Relaxed structures from a DFT study of CF2 adsorbed on hydroxylated monoclinic HfO2(-111), with 2.3 terminal OH, 2.3 bridging OH and 2.3 H2O per nm²

They can include metastable forms and reference structures, such as a clean host or a free molecule. Learned potentials proposed many of the starting structures, and made any amorphous part.

A slab (CF2H24Hf36O84), relaxed in r2SCAN+rVV10 with the first 54 atoms held:
147
Lattice="11.8704 0 0 -4.9449 11.0328 0 0 0 28" pbc="T T F"
H 5.781 0.335 5.001
H 0.175 4.016 5.002
H 6.436 7.677 5
H 2.74 1.61 5.149
H 3.403 8.965 5.148
O 3.085 2.509 5.249
H 2.27 3.106 5.204
H 9.008 5.277 5.155
O -2.521 6.178 5.25
H 8.532 6.772 5.204
O 3.746 9.864 5.249
H 2.93 10.46 5.204
O 6.57 0.337 5.549
O 0.965 4.016 5.55
O 7.226 7.679 5.548
H 7.351 2.435 5.778
H 1.745 6.111 5.779
H -3.86 9.795 5.774
O 7.866 3.129 6.224
O 2.26 6.805 6.224
O -3.345 10.486 6.223
O 10.631 0.476 6.784
O 5.026 4.154 6.785
O -0.58 7.831 6.784
O 4.208 0.469 6.934
O -1.397 4.146 6.936
O 4.867 7.824 6.936
Hf 9.511 2.274 7.338
Hf 3.906 5.952 7.338
Hf -1.699 9.63 7.337
Hf 3.778 2.548 7.42
Hf -1.828 6.225 7.42
Hf 4.438 9.903 7.42
O 8.237 0.675 7.487
O 2.632 4.353 7.487
O -2.974 8.031 7.483
Hf 6.253 0.118 7.598
O 1.75 1.951 7.561
Hf 0.649 3.796 7.598
O 8.016 5.628 7.565
Hf 6.913 7.473 7.598
O 2.41 9.307 7.561
Hf 0.501 0.396 7.899
Hf 6.766 4.074 7.9
Hf 1.161 7.751 7.899
O 5.815 2.093 8.199
O 0.21 5.771 8.199
O 6.476 9.449 8.198
O -0.583 2.231 8.48
O 5.682 5.909 8.48
O 0.077 9.586 8.479
O 8.479 3.11 8.806
O 2.873 6.789 8.806
O -2.731 10.466 8.805
O 3.75 2.855 9.453
O -1.882 6.503 9.46
O 4.4 10.21 9.46
O 1.009 3.836 9.83
O 7.27 7.509 9.837
O 6.626 0.179 9.852
O 0.2 0.285 10.018
O 6.471 3.969 10.02
O 0.864 7.645 10.02
Hf 5.467 2.002 10.366
Hf -0.154 5.673 10.362
Hf 6.116 9.346 10.359
O 4.213 0.41 10.59
Hf -0.251 2.28 10.612
O -1.388 4.086 10.64
Hf 5.994 5.964 10.618
O 4.858 7.766 10.617
Hf 0.397 9.649 10.61
O 9.652 1.698 10.837
Hf 8.522 3.502 10.829
O 4.032 5.358 10.818
Hf 2.895 7.158 10.812
O -1.563 9.03 10.797
Hf -2.693 10.828 10.797
Hf 8.397 0.115 11.047
Hf 2.777 3.771 11.026
Hf -2.825 7.452 11.039
O 1.808 1.79 11.353
O 8.009 5.478 11.42
O 2.433 9.162 11.386
O 7.262 1.977 11.601
O 1.605 5.602 11.577
O -3.981 9.287 11.564
O 4.48 2.907 11.929
O -1.09 6.625 11.938
O 5.17 10.279 11.937
O -0.193 2.546 12.62
O 5.998 6.317 12.643
O 0.403 9.991 12.618
O 3.184 7.209 12.941
O -2.368 10.881 12.927
O 8.895 3.673 13.083
O 8.022 0.006 13.178
O 2.392 3.655 13.178
O -3.179 7.347 13.165
Hf 1.524 1.645 13.492
Hf 2.131 9.069 13.506
Hf 7.65 5.402 13.567
O 6.438 3.811 13.728
Hf 7.589 1.987 13.841
Hf 1.93 5.617 13.796
O 0.883 7.496 13.826
Hf -3.634 9.307 13.802
O 0.243 0.107 13.87
O 5.614 1.414 13.864
O 6.249 8.741 13.882
Hf 4.447 3.23 13.954
O -0.142 5.097 13.971
Hf -1.117 6.996 13.969
Hf 5.125 10.552 13.97
Hf 4.936 7.185 14.097
Hf -0.598 10.867 14.093
Hf -1.193 3.327 14.165
O 3.979 5.284 14.441
O 9.637 1.546 14.471
O -1.582 8.999 14.471
O 3.245 1.609 14.631
O 3.86 8.973 14.628
O 9.278 5.764 14.982
O 0.494 2.558 15.199
O 6.519 6.33 15.22
O 1.04 10.003 15.179
H 1.559 10.726 15.6
H 0.977 3.255 15.675
C 9.522 4.637 15.747
H 7.075 6.981 15.684
O 7.194 1.444 15.82
F 8.129 4.026 15.763
O 1.649 5.38 15.835
O -3.96 9.004 15.834
O 5.206 3.217 16.109
O -0.376 7.07 16.146
H 5.934 2.527 16.166
H 5.66 4.063 16.246
H 0.371 6.408 16.222
H 0.05 7.938 16.2
H 6.611 9.92 16.196
O 5.8 10.521 16.155
H 11.086 0.377 16.327
H 7.951 1.54 16.408
H 2.455 5.363 16.36
H -3.178 8.959 16.393
F -2.199 5.011 17.032

A slab (CF2H24Hf36O84), relaxed in r2SCAN+rVV10 with the first 54 atoms held:
147
Lattice="11.8704 0 0 -4.9449 11.0328 0 0 0 28" pbc="T T F"
H 5.781 0.335 5.001
H 0.175 4.016 5.002
H 6.436 7.677 5
H 2.74 1.61 5.149
H 3.403 8.965 5.148
O 3.085 2.509 5.249
H 2.27 3.106 5.204
H 9.008 5.277 5.155
O -2.521 6.178 5.25
H 8.532 6.772 5.204
O 3.746 9.864 5.249
H 2.93 10.46 5.204
O 6.57 0.337 5.549
O 0.965 4.016 5.55
O 7.226 7.679 5.548
H 7.351 2.435 5.778
H 1.745 6.111 5.779
H -3.86 9.795 5.774
O 7.866 3.129 6.224
O 2.26 6.805 6.224
O -3.345 10.486 6.223
O 10.631 0.476 6.784
O 5.026 4.154 6.785
O -0.58 7.831 6.784
O 4.208 0.469 6.934
O -1.397 4.146 6.936
O 4.867 7.824 6.936
Hf 9.511 2.274 7.338
Hf 3.906 5.952 7.338
Hf -1.699 9.63 7.337
Hf 3.778 2.548 7.42
Hf -1.828 6.225 7.42
Hf 4.438 9.903 7.42
O 8.237 0.675 7.487
O 2.632 4.353 7.487
O -2.974 8.031 7.483
Hf 6.253 0.118 7.598
O 1.75 1.951 7.561
Hf 0.649 3.796 7.598
O 8.016 5.628 7.565
Hf 6.913 7.473 7.598
O 2.41 9.307 7.561
Hf 0.501 0.396 7.899
Hf 6.766 4.074 7.9
Hf 1.161 7.751 7.899
O 5.815 2.093 8.199
O 0.21 5.771 8.199
O 6.476 9.449 8.198
O -0.583 2.231 8.48
O 5.682 5.909 8.48
O 0.077 9.586 8.479
O 8.479 3.11 8.806
O 2.873 6.789 8.806
O -2.731 10.466 8.805
O 3.75 2.854 9.452
O -1.882 6.503 9.46
O 4.4 10.209 9.46
O 1.009 3.836 9.83
O 7.27 7.509 9.837
O 6.627 0.179 9.852
O 0.2 0.284 10.018
O 6.471 3.969 10.02
O 0.864 7.645 10.019
Hf 5.467 2.001 10.366
Hf -0.154 5.673 10.362
Hf 6.116 9.346 10.359
O 4.213 0.41 10.59
Hf -0.251 2.28 10.612
O -1.388 4.086 10.64
Hf 5.994 5.964 10.618
O 4.858 7.765 10.618
Hf 0.398 9.649 10.61
O 9.652 1.698 10.836
Hf 8.522 3.501 10.829
O 4.032 5.358 10.818
Hf 2.896 7.157 10.812
O -1.563 9.029 10.797
Hf -2.693 10.828 10.797
Hf 8.397 0.115 11.048
Hf 2.778 3.771 11.026
Hf -2.825 7.452 11.039
O 1.808 1.79 11.353
O 8.009 5.478 11.42
O 2.434 9.162 11.386
O 7.262 1.977 11.602
O 1.605 5.602 11.577
O -3.98 9.287 11.564
O 4.48 2.907 11.928
O -1.089 6.625 11.938
O 5.17 10.28 11.937
O -0.193 2.545 12.62
O 5.998 6.315 12.642
O 0.403 9.989 12.618
O 3.184 7.207 12.941
O -2.368 10.881 12.926
O 8.895 3.673 13.083
O 8.022 0.006 13.178
O 2.392 3.655 13.177
O -3.179 7.345 13.166
Hf 1.524 1.645 13.491
Hf 2.132 9.069 13.507
Hf 7.65 5.401 13.567
O 6.437 3.811 13.729
Hf 7.589 1.987 13.844
Hf 1.929 5.616 13.797
O 0.883 7.495 13.827
Hf -3.634 9.306 13.801
O 0.244 0.106 13.872
O 5.614 1.413 13.861
O 6.25 8.74 13.88
Hf 4.447 3.229 13.953
O -0.142 5.097 13.971
Hf -1.117 6.994 13.97
Hf 5.125 10.551 13.971
Hf 4.936 7.183 14.098
Hf -0.598 10.866 14.093
Hf -1.193 3.325 14.166
O 3.98 5.283 14.442
O 9.636 1.545 14.473
O -1.582 8.998 14.471
O 3.245 1.608 14.63
O 3.861 8.972 14.628
O 9.278 5.762 14.984
O 0.496 2.559 15.198
O 6.52 6.33 15.221
O 1.04 10.003 15.18
H 1.56 10.727 15.599
H 0.979 3.256 15.673
C 9.523 4.635 15.746
H 7.075 6.984 15.682
O 7.192 1.438 15.82
F 8.13 4.018 15.76
O 1.65 5.38 15.835
O -3.959 9 15.833
O 5.203 3.213 16.111
O -0.377 7.067 16.147
H 5.93 2.523 16.169
H 0.372 6.406 16.223
H 0.05 7.934 16.204
H 6.612 9.915 16.195
O 5.8 10.516 16.156
H 11.086 0.37 16.331
H 5.657 4.056 16.25
H 7.947 1.533 16.409
H 2.455 5.364 16.36
H -3.178 8.956 16.392
F -2.2 5.007 17.032

A slab (CF2H24Hf36O84), relaxed in r2SCAN+rVV10 with the first 54 atoms held:
147
Lattice="11.8704 0 0 -4.9449 11.0328 0 0 0 28" pbc="T T F"
H 5.781 0.335 5.001
H 0.175 4.016 5.002
H 6.436 7.677 5
H 2.74 1.61 5.149
H 3.403 8.965 5.148
O 3.085 2.509 5.249
H 2.27 3.106 5.204
H 9.008 5.277 5.155
O -2.521 6.178 5.25
H 8.532 6.772 5.204
O 3.746 9.864 5.249
H 2.93 10.46 5.204
O 6.57 0.337 5.549
O 0.965 4.016 5.55
O 7.226 7.679 5.548
H 7.351 2.435 5.778
H 1.745 6.111 5.779
H -3.86 9.795 5.774
O 7.866 3.129 6.224
O 2.26 6.805 6.224
O -3.345 10.486 6.223
O 10.631 0.476 6.784
O 5.026 4.154 6.785
O -0.58 7.831 6.784
O 4.208 0.469 6.934
O -1.397 4.146 6.936
O 4.867 7.824 6.936
Hf 9.511 2.274 7.338
Hf 3.906 5.952 7.338
Hf -1.699 9.63 7.337
Hf 3.778 2.548 7.42
Hf -1.828 6.225 7.42
Hf 4.438 9.903 7.42
O 8.237 0.675 7.487
O 2.632 4.353 7.487
O -2.974 8.031 7.483
Hf 6.253 0.118 7.598
O 1.75 1.951 7.561
Hf 0.649 3.796 7.598
O 8.016 5.628 7.565
Hf 6.913 7.473 7.598
O 2.41 9.307 7.561
Hf 0.501 0.396 7.899
Hf 6.766 4.074 7.9
Hf 1.161 7.751 7.899
O 5.815 2.093 8.199
O 0.21 5.771 8.199
O 6.476 9.449 8.198
O -0.583 2.231 8.48
O 5.682 5.909 8.48
O 0.077 9.586 8.479
O 8.479 3.11 8.806
O 2.873 6.789 8.806
O -2.731 10.466 8.805
O 3.736 2.822 9.464
O -1.87 6.534 9.459
O 4.399 10.192 9.456
O 1.01 3.839 9.836
O 7.281 7.512 9.839
O 6.612 0.17 9.858
O 0.199 0.288 10.019
O 6.474 3.963 10.022
O 0.86 7.657 10.025
Hf 5.454 1.994 10.361
Hf -0.146 5.685 10.363
Hf 6.131 9.34 10.354
Hf -0.27 2.292 10.605
O -1.406 4.096 10.587
Hf 6.004 5.967 10.62
O 4.877 7.761 10.617
O 4.207 0.414 10.653
Hf 0.388 9.656 10.682
O 9.633 1.683 10.805
Hf 8.516 3.499 10.8
O 4.042 5.353 10.781
Hf 2.906 7.151 10.796
O -1.563 9.043 10.835
Hf -2.703 10.836 10.816
Hf 8.403 0.089 11.027
Hf 2.781 3.788 11.031
Hf -2.814 7.449 11.052
O 1.756 1.804 11.382
O 8.032 5.482 11.399
O 2.445 9.15 11.373
O 1.627 5.625 11.549
O 7.227 1.939 11.607
O -3.973 9.29 11.567
O -1.097 6.605 11.942
O 5.174 10.269 11.927
O 4.548 2.951 11.951
O -0.294 2.645 12.611
O 5.998 6.253 12.645
O 0.453 9.976 12.723
O 8.801 3.546 12.926
O 3.242 7.201 12.922
O -2.397 10.91 12.973
O 2.413 3.705 13.125
O -3.202 7.329 13.196
O 3.105 11.006 13.181
Hf 1.43 1.722 13.493
Hf 7.74 5.369 13.549
Hf 2.176 9 13.467
Hf 7.573 1.952 13.722
O 0.206 0.142 13.82
Hf 1.972 5.623 13.808
Hf -3.613 9.314 13.798
O -0.012 5.074 13.87
O 0.918 7.47 13.871
O 6.274 8.756 13.894
O 5.631 1.376 13.983
Hf 4.468 3.258 13.972
Hf -1.135 6.908 14
Hf 5.136 10.556 13.96
Hf -1.294 3.512 14.096
O 6.528 3.775 14.055
Hf 5 7.159 14.112
Hf -0.709 10.901 14.21
O -1.569 8.936 14.396
O 9.566 1.638 14.502
O 3.177 1.732 14.511
O 4.032 5.288 14.47
O 9.477 5.285 14.64
O 3.906 8.948 14.621
O 0.353 2.662 15.176
O 6.672 6.358 15.193
O 1.355 9.899 15.349
H 0.876 3.382 15.591
H 7.187 7.038 15.655
O 1.662 5.159 15.806
O -3.907 9.197 15.844
O 7.39 1.437 15.978
H 6.883 0.603 16.057
O -0.487 6.857 16.131
O 5.824 10.656 16.136
F 4.141 0.041 16.194
H 11.126 0.521 16.208
O 4.747 2.92 16.25
H 0.207 6.159 16.223
H 6.647 10.061 16.186
H 8.288 1.241 16.281
H 2.456 5.127 16.349
H 0.036 7.713 16.317
H 4.453 2 16.408
C 1.04 9.209 16.359
H -3.118 9.268 16.392
H 5.67 2.961 16.529
F 1.437 9.876 17.472

A slab (H24Hf36O84), relaxed in r2SCAN+rVV10 with the first 54 atoms held:
144
Lattice="11.8704 0 0 -4.9449 11.0328 0 0 0 28" pbc="T T F"
H 5.781 0.335 5.001
H 0.175 4.016 5.002
H 6.436 7.677 5
H 2.74 1.61 5.149
H 3.403 8.965 5.148
O 3.085 2.509 5.249
H 2.27 3.106 5.204
H 9.008 5.277 5.155
O -2.521 6.178 5.25
H 8.532 6.772 5.204
O 3.746 9.864 5.249
H 2.93 10.46 5.204
O 6.57 0.337 5.549
O 0.965 4.016 5.55
O 7.226 7.679 5.548
H 7.351 2.435 5.778
H 1.745 6.111 5.779
H -3.86 9.795 5.774
O 7.866 3.129 6.224
O 2.26 6.805 6.224
O -3.345 10.486 6.223
O 10.631 0.476 6.784
O 5.026 4.154 6.785
O -0.58 7.831 6.784
O 4.208 0.469 6.934
O -1.397 4.146 6.936
O 4.867 7.824 6.936
Hf 9.511 2.274 7.338
Hf 3.906 5.952 7.338
Hf -1.699 9.63 7.337
Hf 3.778 2.548 7.42
Hf -1.828 6.225 7.42
Hf 4.438 9.903 7.42
O 8.237 0.675 7.487
O 2.632 4.353 7.487
O -2.974 8.031 7.483
Hf 6.253 0.118 7.598
O 1.75 1.951 7.561
Hf 0.649 3.796 7.598
O 8.016 5.628 7.565
Hf 6.913 7.473 7.598
O 2.41 9.307 7.561
Hf 0.501 0.396 7.899
Hf 6.766 4.074 7.9
Hf 1.161 7.751 7.899
O 5.815 2.093 8.199
O 0.21 5.771 8.199
O 6.476 9.449 8.198
O -0.583 2.231 8.48
O 5.682 5.909 8.48
O 0.077 9.586 8.479
O 8.479 3.11 8.806
O 2.873 6.789 8.806
O -2.731 10.466 8.805
O 3.739 2.85 9.46
O -1.866 6.529 9.46
O 4.4 10.205 9.46
O 6.619 0.162 9.839
O 1.014 3.84 9.839
O 7.279 7.517 9.839
O 0.206 0.293 10.022
O 6.47 3.971 10.022
O 0.865 7.649 10.022
Hf 5.461 1.995 10.361
Hf -0.144 5.673 10.361
Hf 6.122 9.35 10.361
O 4.205 0.414 10.603
Hf -0.264 2.294 10.618
O -1.4 4.092 10.603
Hf 6.002 5.971 10.618
O 4.866 7.77 10.604
Hf 0.396 9.649 10.618
O 9.648 1.684 10.817
Hf 8.509 3.486 10.81
O 4.042 5.362 10.817
Hf 2.904 7.163 10.81
O -1.563 9.04 10.817
Hf -2.701 10.841 10.81
Hf 8.393 0.102 11.041
Hf 2.788 3.78 11.041
Hf -2.817 7.457 11.041
O 1.772 1.806 11.398
O 8.037 5.484 11.398
O 2.432 9.161 11.398
O 7.233 1.938 11.573
O 1.627 5.616 11.573
O -3.978 9.293 11.574
O 4.512 2.924 11.943
O -1.093 6.601 11.943
O 5.172 10.279 11.943
O -0.244 2.652 12.631
O 6.021 6.329 12.631
O 0.417 10.007 12.63
O 8.835 3.546 12.943
O 3.23 7.223 12.943
O -2.375 10.901 12.942
O 8.038 0.002 13.192
O 2.433 3.68 13.193
O -3.172 7.357 13.193
Hf 1.483 1.703 13.525
Hf 7.748 5.381 13.525
Hf 2.143 9.059 13.525
Hf 7.597 1.971 13.805
Hf 1.993 5.649 13.805
Hf -3.612 9.326 13.805
O 0.237 0.144 13.857
O 5.611 1.417 13.914
O 6.502 3.822 13.859
O 0.007 5.095 13.916
O 0.896 7.5 13.857
O 6.272 8.773 13.916
Hf 4.472 3.228 13.977
Hf -1.133 6.906 13.977
Hf 5.132 10.584 13.977
Hf -1.27 3.505 14.098
Hf 4.995 7.182 14.098
Hf -0.61 10.86 14.097
O 9.641 1.625 14.479
O 4.036 5.302 14.479
O -1.569 8.98 14.479
O 3.223 1.627 14.637
O 9.488 5.305 14.637
O 3.883 8.983 14.637
O 0.384 2.652 15.2
O 6.651 6.332 15.2
O 1.047 10.011 15.199
H 0.899 3.348 15.644
H 7.166 7.029 15.641
H 1.562 10.71 15.638
O 7.275 1.729 15.852
O 1.672 5.413 15.854
O -3.933 9.086 15.853
H 5.969 2.656 16.203
O 5.16 3.258 16.158
H 0.366 6.336 16.202
O -0.446 6.935 16.158
H 6.631 10.014 16.203
O 5.822 10.616 16.157
H 11.119 0.48 16.256
H 5.511 4.154 16.259
H -0.099 7.832 16.262
H 8.066 1.727 16.399
H 2.462 5.412 16.4
H -3.142 9.083 16.399
